Relaxed structures: I-42d CuAlS2(101) on F-43m BAs(110)

3 cells of CuAlS2(101) on 6 of BAs(110), with [13-1] along [1-1-4]; the film is strained by +4.6% and +0.1% in the plane and −2.5% along its normal. The learned potential PET-MAD placed the film on the substrate, for up to three pairs of terminations. DFT then relaxed up to 6 Å on each side of the interface, with the rest of the substrate held and the rest of the film rigid, and the same atoms of each slab alone.

The interface (24 Al, 84 As, 84 B, 24 Cu and 48 S atoms), relaxed in r2SCAN+rVV10:
264
Lattice="3.3803 9.5609 0 -10.1409 0 0 0 0 56" pbc="T T F"
As -6.764 1.116 7.435
As -3.384 1.116 7.435
As -0.003 1.116 7.435
As -6.764 5.897 7.435
As -3.384 5.897 7.435
As -0.003 5.897 7.435
B -8.454 2.119 7.962
B -5.073 2.119 7.962
B -1.693 2.119 7.962
B -5.073 6.899 7.962
B -1.693 6.899 7.962
B 1.687 6.899 7.962
As -8.451 3.611 9.277
As -5.071 3.611 9.277
As -1.69 3.611 9.277
B -6.762 4.776 9.261
B -3.381 4.776 9.261
B -0.001 4.776 9.261
As -5.071 8.392 9.277
As -1.69 8.392 9.277
As 1.69 8.392 9.277
B -3.381 9.556 9.261
B -0.001 9.556 9.261
B 3.379 9.556 9.261
As -6.758 1.188 10.963
As -3.378 1.188 10.963
As 0.003 1.188 10.963
B -8.448 2.383 10.98
B -5.068 2.383 10.98
B -1.688 2.383 10.98
As -6.758 5.969 10.963
As -3.378 5.969 10.963
As 0.003 5.969 10.963
B -5.068 7.164 10.98
B -1.688 7.164 10.98
B 1.693 7.164 10.98
B -6.761 0 12.655
B -3.38 0 12.655
B 0 0 12.655
As -8.451 3.585 12.655
As -5.07 3.585 12.655
As -1.69 3.585 12.655
B -6.761 4.78 12.655
B -3.38 4.78 12.655
B 0 4.78 12.655
As -5.07 8.366 12.655
As -1.69 8.366 12.655
As 1.69 8.366 12.655
As -6.761 1.195 14.345
As -3.38 1.195 14.345
As 0 1.195 14.345
B -8.451 2.39 14.345
B -5.07 2.39 14.345
B -1.69 2.39 14.345
As -6.761 5.976 14.345
As -3.38 5.976 14.345
As 0 5.976 14.345
B -5.07 7.171 14.345
B -1.69 7.171 14.345
B 1.69 7.171 14.345
B -6.761 0 16.035
B -3.38 0 16.035
B 0 0 16.035
As -8.451 3.585 16.035
As -5.07 3.585 16.035
As -1.69 3.585 16.035
B -6.761 4.78 16.035
B -3.38 4.78 16.035
B 0 4.78 16.035
As -5.07 8.366 16.035
As -1.69 8.366 16.035
As 1.69 8.366 16.035
As -6.761 1.195 17.725
As -3.38 1.195 17.725
As 0 1.195 17.725
B -8.451 2.39 17.725
B -5.07 2.39 17.725
B -1.69 2.39 17.725
As -6.761 5.976 17.725
As -3.38 5.976 17.725
As 0 5.976 17.725
B -5.07 7.171 17.725
B -1.69 7.171 17.725
B 1.69 7.171 17.725
B -6.761 0 19.416
B -3.38 0 19.416
B 0 0 19.416
As -8.451 3.585 19.416
As -5.07 3.585 19.416
As -1.69 3.585 19.416
B -6.761 4.78 19.416
B -3.38 4.78 19.416
B 0 4.78 19.416
As -5.07 8.366 19.416
As -1.69 8.366 19.416
As 1.69 8.366 19.416
As -6.761 1.195 21.106
As -3.38 1.195 21.106
As 0 1.195 21.106
B -8.451 2.39 21.106
B -5.07 2.39 21.106
B -1.69 2.39 21.106
As -6.761 5.976 21.106
As -3.38 5.976 21.106
As 0 5.976 21.106
B -5.07 7.171 21.106
B -1.69 7.171 21.106
B 1.69 7.171 21.106
B -6.761 0 22.796
B -3.38 0 22.796
B 0 0 22.796
As -8.451 3.585 22.796
As -5.07 3.585 22.796
As -1.69 3.585 22.796
B -6.761 4.78 22.796
B -3.38 4.78 22.796
B 0 4.78 22.796
As -5.07 8.366 22.796
As -1.69 8.366 22.796
As 1.69 8.366 22.796
As -6.761 1.195 24.486
As -3.38 1.195 24.486
As 0 1.195 24.486
B -8.451 2.39 24.486
B -5.07 2.39 24.486
B -1.69 2.39 24.486
As -6.761 5.976 24.486
As -3.38 5.976 24.486
As 0 5.976 24.486
B -5.07 7.171 24.486
B -1.69 7.171 24.486
B 1.69 7.171 24.486
As -8.455 3.607 26.143
B -6.762 9.528 26.141
B -3.367 9.529 26.146
As -5.065 3.594 26.179
As -1.689 3.582 26.171
B -6.754 4.792 26.183
B -3.376 4.786 26.187
B -0.007 4.797 26.194
As -1.683 8.346 26.198
As -5.066 8.357 26.176
As 1.678 8.365 26.16
B -0.01 9.558 26.194
As -6.761 1.211 27.788
As 0.018 1.203 27.815
B -1.702 2.343 27.815
B -8.436 2.392 27.768
B -5.069 2.37 27.842
B 1.693 7.182 27.818
As -3.384 1.178 27.912
As -6.782 5.984 27.894
As -3.366 6.012 27.924
As 0.012 5.971 27.938
B -5.08 7.152 27.875
B -1.68 7.199 27.942
B -3.384 4.481 29.232
B -6.821 9.359 29.256
B -6.739 0.07 29.468
As -8.399 3.454 29.502
As -1.637 3.464 29.51
As -5.031 8.468 29.544
As -5.187 3.561 29.573
B 0.022 4.636 29.568
B -6.881 4.85 29.609
As 1.685 8.295 29.605
B -0.006 9.557 29.644
As -1.72 8.4 29.701
Cu -7.327 1.689 30.722
Cu 2.224 6.342 30.942
Cu -3.367 3.301 31.119
S 0.137 5.497 31.268
S -3.277 1.017 31.365
Cu -5.843 5.256 31.358
S -4.535 7.175 31.382
Cu -1.486 7.081 31.643
Cu -1.453 0.492 32.559
S -2.622 4.673 32.746
S -6.742 1.464 32.784
S 2.214 7.848 32.816
Al -4.682 0.692 33.143
Al -0.442 4.194 33.063
Al -5.841 7.21 33.271
S -0.187 1.955 33.607
S -5.98 4.978 33.734
S -1.394 8.065 33.717
Al -8.312 1.128 34.328
Al -3.971 4.215 34.428
Al 0.676 7.439 34.404
S -3.937 1.986 34.886
S 0.507 5.234 34.861
S -5.047 8.501 34.938
Cu -1.72 1.451 35.343
Cu -7.486 4.599 35.46
Cu -2.91 7.764 35.461
S -7.601 2.372 36.077
S -3.116 5.524 36.078
S 1.416 8.761 36.081
Cu -5.46 1.728 36.639
Cu -0.952 4.915 36.639
Cu -6.586 8.102 36.639
S -1.014 2.681 37.236
S -6.648 5.868 37.236
S -2.141 9.055 37.236
Al -9.039 2.049 37.792
Al -4.532 5.236 37.792
Al -0.024 8.423 37.792
S -4.594 3.03 38.355
S -0.086 6.216 38.355
S -5.72 9.403 38.355
Al -2.494 2.359 38.925
Al -8.128 5.546 38.925
Al -3.621 8.733 38.925
S -2.611 0.151 39.481
S -8.244 3.338 39.481
S -3.737 6.525 39.481
Cu -6.109 2.665 40.074
Cu -1.602 5.852 40.074
Cu 2.905 9.039 40.074
S -6.233 0.428 40.655
S -1.726 3.615 40.655
S -7.359 6.802 40.655
Cu 0.422 2.971 41.233
Cu -5.212 6.158 41.233
Cu -0.705 9.345 41.233
S -9.78 0.737 41.831
S -5.273 3.924 41.831
S -0.766 7.111 41.831
Al -7.664 0.105 42.386
Al -3.157 3.292 42.386
Al 1.35 6.479 42.386
S -3.219 1.086 42.949
S 1.288 4.273 42.949
S -4.346 7.46 42.949
Al -1.119 0.415 43.519
Al -6.753 3.602 43.519
Al -2.246 6.789 43.519
S -6.858 1.4 44.068
S -2.351 4.587 44.068
S 2.156 7.774 44.068
Cu -4.754 0.712 44.761
Cu -0.247 3.898 44.761
Cu -5.881 7.086 44.761
S -0.337 1.643 45.246
S -5.971 4.83 45.246
S -1.464 8.017 45.246
Cu -8.266 1.134 45.879
Cu -3.759 4.321 45.879
Cu 0.748 7.508 45.879
S -3.842 2.057 46.387
S 0.665 5.244 46.387
S -4.968 8.431 46.387
Al -1.732 1.319 47.041
Al -7.366 4.506 47.041
Al -2.859 7.693 47.041
Al -5.614 1.264 47.474
Al -1.107 4.451 47.474
Al -6.741 7.638 47.474
S -7.509 2.36 47.674
S -3.002 5.547 47.674
S 1.505 8.734 47.674
S -0.981 2.638 48.637
S -6.615 5.825 48.637
S -2.108 9.012 48.637

The strained slab of I-42d CuAlS2(101) alone (24 Al, 24 Cu and 48 S atoms), relaxed in r2SCAN+rVV10:
96
Lattice="3.3803 9.5609 0 -10.1409 0 0 0 0 30.72" pbc="T T F"
S -3.487 0.944 6.657
S 1.02 4.131 6.657
S -4.613 7.318 6.657
Cu -2.924 2.918 7.186
Cu 1.583 6.105 7.186
Cu -4.051 9.292 7.186
Cu -1.64 0.672 7.886
Cu -7.274 3.858 7.886
Cu -2.767 7.045 7.886
S -6.816 1.567 8.102
S -2.309 4.754 8.102
S 2.198 7.941 8.102
Al -4.66 0.857 8.532
Al -0.153 4.044 8.532
Al -5.787 7.231 8.532
S -0.257 1.835 9.182
S -5.891 5.021 9.182
S -1.384 8.208 9.182
Al -8.32 1.094 9.759
Al -3.813 4.281 9.759
Al 0.694 7.468 9.759
S -3.958 2.09 10.333
S 0.55 5.277 10.333
S -5.084 8.464 10.333
Cu -1.799 1.426 10.863
Cu -7.433 4.613 10.863
Cu -2.926 7.8 10.863
S -7.601 2.375 11.488
S -3.094 5.562 11.488
S 1.413 8.749 11.488
Cu -5.455 1.751 12.062
Cu -0.948 4.938 12.062
Cu -6.582 8.125 12.062
S -1.01 2.704 12.659
S -6.644 5.891 12.659
S -2.137 9.078 12.659
Al -9.035 2.071 13.214
Al -4.527 5.258 13.214
Al -0.02 8.445 13.214
S -4.59 3.052 13.778
S -0.082 6.239 13.778
S -5.716 9.426 13.778
Al -2.49 2.382 14.348
Al -8.124 5.569 14.348
Al -3.616 8.756 14.348
S -2.606 0.174 14.904
S -8.24 3.361 14.904
S -3.733 6.548 14.904
Cu -6.105 2.688 15.496
Cu -1.598 5.875 15.496
Cu 2.909 9.062 15.496
S -6.229 0.45 16.077
S -1.721 3.637 16.077
S -7.355 6.824 16.077
Cu 0.426 2.994 16.656
Cu -5.208 6.181 16.656
Cu -0.701 9.368 16.656
S -9.776 0.76 17.253
S -5.269 3.947 17.253
S -0.762 7.134 17.253
Al -7.66 0.128 17.809
Al -3.153 3.315 17.809
Al 1.354 6.502 17.809
S -3.215 1.108 18.372
S 1.292 4.295 18.372
S -4.342 7.482 18.372
Al -1.115 0.438 18.942
Al -6.749 3.625 18.942
Al -2.242 6.812 18.942
S -6.854 1.423 19.491
S -2.347 4.609 19.491
S 2.16 7.796 19.491
Cu -4.75 0.734 20.184
Cu -0.243 3.921 20.184
Cu -5.877 7.108 20.184
S -0.333 1.665 20.669
S -5.967 4.852 20.669
S -1.46 8.039 20.669
Cu -8.262 1.157 21.302
Cu -3.755 4.343 21.302
Cu 0.752 7.53 21.302
S -3.838 2.079 21.81
S 0.669 5.266 21.81
S -4.964 8.453 21.81
Al -1.728 1.341 22.464
Al -7.362 4.528 22.464
Al -2.855 7.715 22.464
Al -5.61 1.287 22.897
Al -1.103 4.474 22.897
Al -6.737 7.661 22.897
S -7.505 2.383 23.096
S -2.998 5.57 23.096
S 1.509 8.757 23.096
S -0.977 2.66 24.06
S -6.611 5.847 24.06
S -2.104 9.034 24.06

The interface (24 Al, 84 As, 84 B, 24 Cu and 48 S atoms), relaxed in r2SCAN+rVV10:
264
Lattice="3.3803 9.5609 0 -10.1409 0 0 0 0 56" pbc="T T F"
As -6.764 1.116 7.522
As -3.384 1.116 7.522
As -0.003 1.116 7.522
As -6.764 5.897 7.522
As -3.384 5.897 7.522
As -0.003 5.897 7.522
B -8.454 2.119 8.049
B -5.073 2.119 8.049
B -1.693 2.119 8.049
B -5.073 6.899 8.049
B -1.693 6.899 8.049
B 1.687 6.899 8.049
B -6.762 4.776 9.348
B -3.381 4.776 9.348
B -0.001 4.776 9.348
B -3.381 9.556 9.348
B -0.001 9.556 9.348
B 3.379 9.556 9.348
As -8.451 3.611 9.363
As -5.071 3.611 9.363
As -1.69 3.611 9.363
As -5.071 8.392 9.363
As -1.69 8.392 9.363
As 1.69 8.392 9.363
As -6.758 1.188 11.049
As -3.378 1.188 11.049
As 0.003 1.188 11.049
As -6.758 5.969 11.049
As -3.378 5.969 11.049
As 0.003 5.969 11.049
B -8.448 2.383 11.066
B -5.068 2.383 11.066
B -1.688 2.383 11.066
B -5.068 7.164 11.066
B -1.688 7.164 11.066
B 1.693 7.164 11.066
B -6.761 0 12.741
B -3.38 0 12.741
B 0 0 12.741
As -8.451 3.585 12.741
As -5.07 3.585 12.741
As -1.69 3.585 12.741
B -6.761 4.78 12.741
B -3.38 4.78 12.741
B 0 4.78 12.741
As -5.07 8.366 12.741
As -1.69 8.366 12.741
As 1.69 8.366 12.741
As -6.761 1.195 14.432
As -3.38 1.195 14.432
As 0 1.195 14.432
B -8.451 2.39 14.432
B -5.07 2.39 14.432
B -1.69 2.39 14.432
As -6.761 5.976 14.432
As -3.38 5.976 14.432
As 0 5.976 14.432
B -5.07 7.171 14.432
B -1.69 7.171 14.432
B 1.69 7.171 14.432
B -6.761 0 16.122
B -3.38 0 16.122
B 0 0 16.122
As -8.451 3.585 16.122
As -5.07 3.585 16.122
As -1.69 3.585 16.122
B -6.761 4.78 16.122
B -3.38 4.78 16.122
B 0 4.78 16.122
As -5.07 8.366 16.122
As -1.69 8.366 16.122
As 1.69 8.366 16.122
As -6.761 1.195 17.812
As -3.38 1.195 17.812
As 0 1.195 17.812
B -8.451 2.39 17.812
B -5.07 2.39 17.812
B -1.69 2.39 17.812
As -6.761 5.976 17.812
As -3.38 5.976 17.812
As 0 5.976 17.812
B -5.07 7.171 17.812
B -1.69 7.171 17.812
B 1.69 7.171 17.812
B -6.761 0 19.502
B -3.38 0 19.502
B 0 0 19.502
As -8.451 3.585 19.502
As -5.07 3.585 19.502
As -1.69 3.585 19.502
B -6.761 4.78 19.502
B -3.38 4.78 19.502
B 0 4.78 19.502
As -5.07 8.366 19.502
As -1.69 8.366 19.502
As 1.69 8.366 19.502
As -6.761 1.195 21.192
As -3.38 1.195 21.192
As 0 1.195 21.192
B -8.451 2.39 21.192
B -5.07 2.39 21.192
B -1.69 2.39 21.192
As -6.761 5.976 21.192
As -3.38 5.976 21.192
As 0 5.976 21.192
B -5.07 7.171 21.192
B -1.69 7.171 21.192
B 1.69 7.171 21.192
B -6.761 0 22.882
B -3.38 0 22.882
B 0 0 22.882
As -8.451 3.585 22.882
As -5.07 3.585 22.882
As -1.69 3.585 22.882
B -6.761 4.78 22.882
B -3.38 4.78 22.882
B 0 4.78 22.882
As -5.07 8.366 22.882
As -1.69 8.366 22.882
As 1.69 8.366 22.882
As -6.761 1.195 24.573
As -3.38 1.195 24.573
As 0 1.195 24.573
B -8.451 2.39 24.573
B -5.07 2.39 24.573
B -1.69 2.39 24.573
As -6.761 5.976 24.573
As -3.38 5.976 24.573
As 0 5.976 24.573
B -5.07 7.171 24.573
B -1.69 7.171 24.573
B 1.69 7.171 24.573
As -8.454 3.593 26.241
As -5.067 3.615 26.247
B 0.008 9.542 26.24
As -1.69 3.61 26.251
B -6.766 4.792 26.302
B -3.375 4.812 26.278
B -0.003 4.8 26.276
As 1.691 8.34 26.255
As -5.084 8.353 26.27
As -1.686 8.367 26.266
B -3.38 9.537 26.252
B 3.366 9.547 26.272
As -6.751 1.224 27.864
As -3.375 1.23 27.853
As -0.016 1.224 27.938
B -8.464 2.364 27.87
B -5.059 2.38 27.88
B -1.696 2.436 27.931
As -0.012 5.932 28.023
As -3.384 6.012 27.995
B 1.686 7.112 27.953
B -5.09 7.176 27.979
B -1.663 7.184 28.025
As -6.753 5.939 28.073
As 1.665 8.495 29.448
B -6.77 0.111 29.601
B -3.329 0.177 29.63
As -8.474 3.366 29.608
As -5.039 3.446 29.616
B -3.408 4.748 29.62
As -5.075 8.415 29.631
As -1.628 8.588 29.562
B -0.02 0.069 29.689
As -1.728 3.56 29.685
B -6.774 4.555 29.69
B 0.054 4.69 29.678
Al -2.631 1.635 31.074
S -7.075 0.901 31.281
S -3.525 5.601 31.339
S -0.337 1 31.413
Al 1.109 5.26 31.4
S 1.542 7.523 31.456
S -6.752 4.91 31.659
Al -3.876 8.008 31.728
Al -5.86 2.697 31.986
S -1.646 8.051 32.293
Al -1.779 5.843 32.755
Al 2.885 8.754 32.78
S -3.858 2.075 33.015
S 0.208 5.021 33.426
S -5.216 8.223 33.522
Cu -0.745 9.462 33.824
S -7.326 2.331 34.237
Cu 0.704 2.976 34.289
Cu -5.11 6.182 34.387
S 1.398 8.714 34.486
S -3.051 5.41 34.597
Cu -7.681 0.203 35.044
Cu -3.211 3.11 34.992
Cu 1.238 6.439 34.989
S -1.05 2.513 35.623
S -2.172 8.954 35.618
S -6.818 5.694 35.687
Al -6.819 3.447 36.125
Al -1.159 0.33 36.23
Al -2.278 6.751 36.234
S -4.702 2.845 36.767
S -0.195 6.032 36.767
S -5.829 9.219 36.767
Al -4.77 0.642 37.336
Al -0.263 3.829 37.336
Al -5.897 7.016 37.336
S -2.649 0.016 37.893
S -8.283 3.203 37.893
S -3.776 6.39 37.893
Cu -8.36 0.966 38.485
Cu -3.853 4.153 38.485
Cu 0.654 7.34 38.485
S -6.21 0.336 39.066
S -1.703 3.523 39.066
S -7.337 6.71 39.066
Cu -1.812 1.284 39.645
Cu -7.446 4.471 39.645
Cu -2.939 7.658 39.645
S -9.826 0.597 40.242
S -5.319 3.784 40.242
S -0.812 6.971 40.242
Al -5.428 1.578 40.798
Al -0.921 4.765 40.798
Al -6.555 7.952 40.798
S -3.328 0.901 41.361
S 1.18 4.088 41.361
S -4.454 7.275 41.361
Al -9.029 1.885 41.931
Al -4.522 5.072 41.931
Al -0.015 8.259 41.931
S -6.909 1.259 42.487
S -2.402 4.446 42.487
S 2.105 7.633 42.487
Cu -2.479 2.209 43.079
Cu -8.113 5.396 43.079
Cu -3.606 8.583 43.079
S -0.328 1.579 43.66
S -5.962 4.766 43.66
S -1.455 7.953 43.66
Cu -6.115 2.539 44.28
Cu -1.608 5.726 44.28
Cu 2.899 8.914 44.28
S -3.966 1.869 44.804
S 0.542 5.056 44.804
S -5.092 8.243 44.804
Al 0.408 2.864 45.383
Al -5.226 6.051 45.383
Al -0.719 9.238 45.383
S -7.66 2.125 45.957
S -3.153 5.312 45.957
S 1.354 8.499 45.957
Al -3.26 3.102 46.614
Al 1.248 6.289 46.614
Al -4.386 9.476 46.614
S -1.102 2.378 47.03
S -6.736 5.566 47.03
S -2.228 8.752 47.03
Cu -0.62 0.103 47.254
Cu -6.253 3.29 47.254
Cu -1.746 6.477 47.254
Cu -4.989 1.039 47.907
Cu -0.482 4.226 47.907
Cu -6.116 7.413 47.907
S -4.424 2.996 48.494
S 0.083 6.183 48.494
S -5.551 9.37 48.494

The strained slab of I-42d CuAlS2(101) alone (24 Al, 24 Cu and 48 S atoms), relaxed in r2SCAN+rVV10:
96
Lattice="3.3803 9.5609 0 -10.1409 0 0 0 0 30.72" pbc="T T F"
S -6.92 1.245 6.631
S -2.413 4.432 6.632
S 2.094 7.619 6.631
S -0.387 1.523 7.629
S -6.021 4.71 7.629
S -1.514 7.897 7.629
Al -2.297 2.608 7.782
Al -7.93 5.795 7.782
Al -3.424 8.982 7.782
Al -6.171 2.556 8.235
Al -1.664 5.743 8.236
Al 2.843 8.93 8.235
S -4.058 1.819 8.884
S 0.449 5.006 8.883
S -5.185 8.193 8.883
Cu 0.415 2.745 9.413
Cu -5.219 5.932 9.413
Cu -0.711 9.119 9.413
S -7.542 2.227 10.044
S -3.035 5.414 10.044
S 1.473 8.601 10.044
Cu -3.171 3.144 10.538
Cu 1.336 6.331 10.538
Cu -4.298 9.518 10.538
S -1.036 2.485 11.218
S -6.67 5.672 11.218
S -2.163 8.859 11.218
Al -1.149 0.282 11.774
Al -6.783 3.469 11.774
Al -2.275 6.655 11.774
S -4.679 2.803 12.336
S -0.172 5.99 12.336
S -5.805 9.177 12.336
Al -4.747 0.6 12.906
Al -0.239 3.787 12.906
Al -5.873 6.973 12.906
S -8.26 3.161 13.462
S -3.753 6.348 13.462
S 0.754 9.535 13.462
Cu -8.337 0.923 14.054
Cu -3.83 4.11 14.054
Cu 0.677 7.297 14.054
S -6.186 0.294 14.635
S -1.679 3.481 14.635
S -7.313 6.668 14.635
Cu -1.789 1.242 15.214
Cu -7.423 4.429 15.214
Cu -2.915 7.616 15.214
S -9.803 0.555 15.812
S -5.296 3.742 15.812
S -0.789 6.929 15.812
Al -5.405 1.536 16.367
Al -0.898 4.723 16.367
Al -6.532 7.91 16.367
S -3.304 0.859 16.93
S 1.203 4.046 16.93
S -4.431 7.233 16.93
Al -9.006 1.843 17.5
Al -4.499 5.03 17.5
Al 0.008 8.217 17.5
S -6.885 1.217 18.056
S -2.378 4.404 18.056
S 2.129 7.591 18.056
Cu -2.455 2.167 18.649
Cu -8.089 5.353 18.649
Cu -3.582 8.54 18.649
S -0.305 1.537 19.23
S -5.939 4.724 19.23
S -1.432 7.911 19.23
Cu -6.092 2.497 19.85
Cu -1.585 5.684 19.85
Cu 2.922 8.871 19.85
S -3.942 1.827 20.373
S 0.565 5.014 20.373
S -5.069 8.201 20.373
Al 0.431 2.821 20.952
Al -5.203 6.008 20.952
Al -0.696 9.195 20.952
S -7.637 2.083 21.527
S -3.13 5.27 21.527
S 1.377 8.457 21.527
Al -3.236 3.06 22.184
Al 1.271 6.247 22.184
Al -4.363 9.434 22.184
S -1.078 2.336 22.599
S -6.712 5.523 22.599
S -2.205 8.71 22.599
Cu -0.596 0.06 22.823
Cu -6.23 3.247 22.823
Cu -1.723 6.434 22.823
Cu -4.966 0.997 23.476
Cu -0.459 4.184 23.476
Cu -6.092 7.371 23.476
S -4.401 2.954 24.064
S 0.106 6.141 24.064
S -5.528 9.328 24.064
